Relaxed structures from a DFT study of these cases:
- Ru (P63/mmc)
- pseudomorphic Ru on Mo(110)

They can include metastable forms and reference structures, such as a clean host or a free molecule. Learned potentials proposed many of the starting structures, and made any amorphous part.

Whole layers (Mo8Ru), relaxed in r2SCAN+rVV10 with the first 2 atoms held:
9
Lattice="2.7222 0 0 1.8148 2.5665 0 0 0 37.6" pbc="T T F"
Mo 0 0 2
Mo 0.907 1.283 4.223
Mo 0.001 0 6.449
Mo 0.91 1.284 8.674
Mo 1.822 2.565 10.901
Mo 0.915 1.282 13.122
Mo 2.719 0.007 15.347
Mo 3.604 1.307 17.59
Ru 2.252 2.264 19.573

Whole layers (Mo8Ru), relaxed in PBEsol with the first 2 atoms held:
9
Lattice="2.7103 0 0 1.8069 2.5553 0 0 0 37.4361" pbc="T T F"
Mo 0 0 1.991
Mo 0.903 1.278 4.204
Mo 0 0 6.418
Mo 0.904 1.277 8.631
Mo 1.811 2.552 10.849
Mo 0.907 1.275 13.06
Mo 2.701 0.006 15.273
Mo 3.578 1.302 17.506
Ru 2.24 2.249 19.485

Whole layers (Mo8Ru), relaxed in rev-vdW-DF2 with the first 2 atoms held:
9
Lattice="2.7268 0 0 1.8179 2.5708 0 0 0 37.6635" pbc="T T F"
Mo 0 0 2.003
Mo 0.909 1.285 4.23
Mo 2.726 0 6.458
Mo 3.635 1.285 8.685
Mo 1.82 2.568 10.916
Mo 0.911 1.283 13.141
Mo 2.715 0.007 15.368
Mo 3.597 1.31 17.614
Ru 2.253 2.261 19.609

Whole layers (Mo8Ru), relaxed in RPBE with the first 2 atoms held:
9
Lattice="2.7495 0 0 1.833 2.5923 0 0 0 37.9779" pbc="T T F"
Mo 0 0 2.02
Mo 0.917 1.296 4.265
Mo 2.749 0.001 6.513
Mo 3.665 1.298 8.758
Mo 0.001 0.001 11.008
Mo 3.666 1.298 13.251
Mo 2.736 0.012 15.497
Mo 3.626 1.326 17.763
Ru 2.271 2.285 19.77

Whole layers (Mo8Ru2, net moment 1 μB), relaxed in r2SCAN+rVV10 with the first 2 atoms held:
10
Lattice="2.7222 0 0 1.8148 2.5665 0 0 0 37.6" pbc="T T F"
Mo 0 0 2
Mo 0.907 1.283 4.223
Mo 4.536 2.566 6.449
Mo 3.628 1.282 8.674
Mo 4.535 2.565 10.9
Mo 0.907 1.28 13.124
Mo 1.818 2.56 15.344
Mo 3.625 1.282 17.566
Ru 2.472 0.174 19.689
Ru 1.169 1.094 21.637

Whole layers (Mo8Ru2, net moment 1 μB), relaxed in r2SCAN+rVV10 with the first 2 atoms held:
10
Lattice="2.7222 0 0 1.8148 2.5665 0 0 0 37.6" pbc="T T F"
Mo 0 0 2
Mo 0.907 1.283 4.223
Mo 2.721 0 6.449
Mo 3.629 1.285 8.674
Mo 2.72 0.003 10.9
Mo 3.625 1.289 13.124
Mo 2.714 0.01 15.344
Mo 3.628 1.288 17.567
Ru 2.06 2.395 19.691
Ru 3.363 1.474 21.639

Whole layers (Mo8Ru2), relaxed in PBEsol with the first 2 atoms held:
10
Lattice="2.7103 0 0 1.8069 2.5553 0 0 0 37.4361" pbc="T T F"
Mo 0 0 1.991
Mo 0.903 1.278 4.204
Mo 1.808 2.554 6.418
Mo 0.905 1.275 8.631
Mo 1.81 2.552 10.848
Mo 0.909 1.271 13.063
Mo 1.818 2.544 15.272
Mo 0.91 1.269 17.485
Ru 2.432 0.194 19.599
Ru 1.144 1.105 21.549

Whole layers (Mo8Ru2), relaxed in rev-vdW-DF2 with the first 2 atoms held:
10
Lattice="2.7268 0 0 1.8179 2.5708 0 0 0 37.6635" pbc="T T F"
Mo 0 0 2.003
Mo 0.909 1.285 4.23
Mo 2.727 0.001 6.457
Mo 3.636 1.287 8.684
Mo 2.727 0.002 10.913
Mo 0.91 1.286 13.142
Mo 1.825 2.568 15.364
Mo 0.911 1.288 17.59
Ru 2.429 0.214 19.716
Ru 1.135 1.13 21.684

Whole layers (Mo8Ru2), relaxed in RPBE with the first 2 atoms held:
10
Lattice="2.7495 0 0 1.833 2.5923 0 0 0 37.9779" pbc="T T F"
Mo 0 0 2.02
Mo 0.917 1.296 4.265
Mo 1.833 2.591 6.513
Mo 0.916 1.293 8.758
Mo 1.832 2.587 11.006
Mo 0.918 1.288 13.253
Mo 1.84 2.58 15.495
Mo 0.917 1.287 17.738
Ru 2.461 0.195 19.886
Ru 1.16 1.116 21.869

Whole layers (Mo8Ru3, net moment 1.9 μB), relaxed in r2SCAN+rVV10 with the first 2 atoms held:
11
Lattice="2.7222 0 0 1.8148 2.5665 0 0 0 37.6" pbc="T T F"
Mo 0 0 2
Mo 0.907 1.283 4.223
Mo 0.002 0 6.449
Mo 0.91 1.284 8.674
Mo 0.004 0 10.901
Mo 0.914 1.283 13.125
Mo 1.828 2.562 15.345
Mo 0.919 1.28 17.571
Ru 2.377 0.249 19.635
Ru 1.031 1.2 21.745
Ru 2.385 2.169 23.719

Whole layers (Mo8Ru3), relaxed in PBEsol with the first 2 atoms held:
11
Lattice="2.7103 0 0 1.8069 2.5553 0 0 0 37.4361" pbc="T T F"
Mo 0 0 1.991
Mo 0.903 1.278 4.204
Mo 0 0 6.418
Mo 0.903 1.278 8.632
Mo 0 0 10.85
Mo 0.905 1.277 13.065
Mo 1.814 2.55 15.275
Mo 0.909 1.273 17.485
Ru 2.457 0.179 19.587
Ru 1.152 1.102 21.633
Ru 2.451 0.183 23.575

Whole layers (Mo8Ru3), relaxed in rev-vdW-DF2 with the first 2 atoms held:
11
Lattice="2.7268 0 0 1.8179 2.5708 0 0 0 37.6635" pbc="T T F"
Mo 0 0 2.003
Mo 0.909 1.285 4.23
Mo 0 0 6.457
Mo 0.909 1.285 8.684
Mo 1.819 2.57 10.915
Mo 0.911 1.284 13.143
Mo 1.826 2.565 15.367
Mo 0.916 1.28 17.589
Ru 2.464 0.186 19.704
Ru 1.153 1.113 21.766
Ru 2.459 0.19 23.725

Whole layers (Mo8Ru3), relaxed in RPBE with the first 2 atoms held:
11
Lattice="2.7495 0 0 1.833 2.5923 0 0 0 37.9779" pbc="T T F"
Mo 0 0 2.02
Mo 0.917 1.296 4.265
Mo 0 0.001 6.512
Mo 3.667 1.298 8.758
Mo 2.751 0.002 11.008
Mo 0.919 1.298 13.254
Mo 1.841 2.591 15.497
Mo 0.922 1.297 17.738
Ru 2.506 0.178 19.872
Ru 1.189 1.109 21.956
Ru 2.504 0.179 23.929

Whole layers (Mo8Ru3, net moment 0.3 μB), relaxed in r2SCAN+rVV10 with the first 2 atoms held:
11
Lattice="2.7222 0 0 1.8148 2.5665 0 0 0 37.6" pbc="T T F"
Mo 0 0 2
Mo 0.907 1.283 4.223
Mo 1.816 2.566 6.449
Mo 0.909 1.282 8.674
Mo 1.818 2.565 10.9
Mo 0.912 1.281 13.124
Mo 1.82 2.564 15.347
Mo 3.624 1.287 17.568
Ru 2.624 0.069 19.682
Ru 1.322 0.991 21.727
Ru 2.641 0.057 23.673

Whole layers (Mo8Ru), relaxed in r2SCAN+rVV10 with the first 2 atoms held:
9
Lattice="2.7222 0 0 1.8148 2.5665 0 0 0 37.6" pbc="T T F"
Mo 0 0 2
Mo 0.907 1.283 4.223
Mo 0.001 0 6.449
Mo 0.909 1.283 8.675
Mo 1.819 2.564 10.901
Mo 0.917 1.278 13.121
Mo 1.819 2.565 15.343
Ru 3.396 1.448 17.471
Mo 2.064 2.393 19.519

Whole layers (Mo8Ru), relaxed in PBEsol with the first 2 atoms held:
9
Lattice="2.7103 0 0 1.8069 2.5553 0 0 0 37.4361" pbc="T T F"
Mo 0 0 1.991
Mo 0.903 1.278 4.204
Mo 0 0 6.418
Mo 0.903 1.277 8.633
Mo 1.809 2.553 10.849
Mo 0.913 1.269 13.059
Mo 1.815 2.547 15.271
Ru 3.304 1.493 17.392
Mo 1.975 2.434 19.442

Whole layers (Mo8Ru), relaxed in rev-vdW-DF2 with the first 2 atoms held:
9
Lattice="2.7268 0 0 1.8179 2.5708 0 0 0 37.6635" pbc="T T F"
Mo 0 0 2.003
Mo 0.909 1.285 4.23
Mo 1.818 2.571 6.457
Mo 0.908 1.285 8.686
Mo 1.82 2.568 10.915
Mo 0.918 1.276 13.138
Mo 1.826 2.562 15.363
Ru 3.316 1.506 17.498
Mo 1.983 2.45 19.565

Whole layers (Mo8Ru), relaxed in RPBE with the first 2 atoms held:
9
Lattice="2.7495 0 0 1.833 2.5923 0 0 0 37.9779" pbc="T T F"
Mo 0 0 2.02
Mo 0.917 1.296 4.265
Mo 2.749 0 6.512
Mo 3.665 1.297 8.759
Mo 1.834 2.591 11.007
Mo 0.922 1.29 13.249
Mo 1.834 2.587 15.491
Ru 3.354 1.51 17.651
Mo 2.014 2.46 19.728
